Relaxed point defects in NbGa2 (Cmmm)

Each is one defect in a periodic cell, named by the atoms that it adds and removes. Nearby atoms may have rearranged, and its site needn't be the most stable one. Unless it was free, the lattice is the bulk crystal's, which may come from another functional.

One interstitial O atom (Ga16Nb8O), relaxed in r2SCAN with the lattice free:
25
Lattice="13.2246 0.0066 0.0749 -19.8142 -1.938 3.7953 19.8102 -5.7751 -3.7955" pbc="T T T"
Nb 24.544 -5.756 -3.72
O 22.499 -5.774 -3.266
Ga 13.205 -5.775 -1.895
Ga 17.38 -5.779 -1.874
Ga 19.854 -3.899 -1.884
Ga 15.613 -3.847 -1.933
Ga 10.892 -3.804 -1.843
Ga 9.011 -5.778 -1.496
Nb 1.892 -5.779 -0.136
Nb 1.889 -1.936 -0.13
Ga 6.571 -1.921 -0.064
Ga 6.621 -5.781 0.003
Ga 0.003 -3.855 0.023
Nb 4.711 -3.856 0.022
Nb 8.518 -0.082 0.048
Nb 11.3 -5.751 0.053
Nb 8.488 -3.772 0.056
Nb 11.307 -1.944 0.077
Ga -4.235 -1.933 1.795
Ga -6.631 -3.855 1.901
Ga 2.463 -3.855 1.895
Ga -2.434 -3.849 1.944
Ga 0.056 -1.875 1.919
Ga -8.912 -1.974 1.961
Ga -6.663 -1.931 3.856
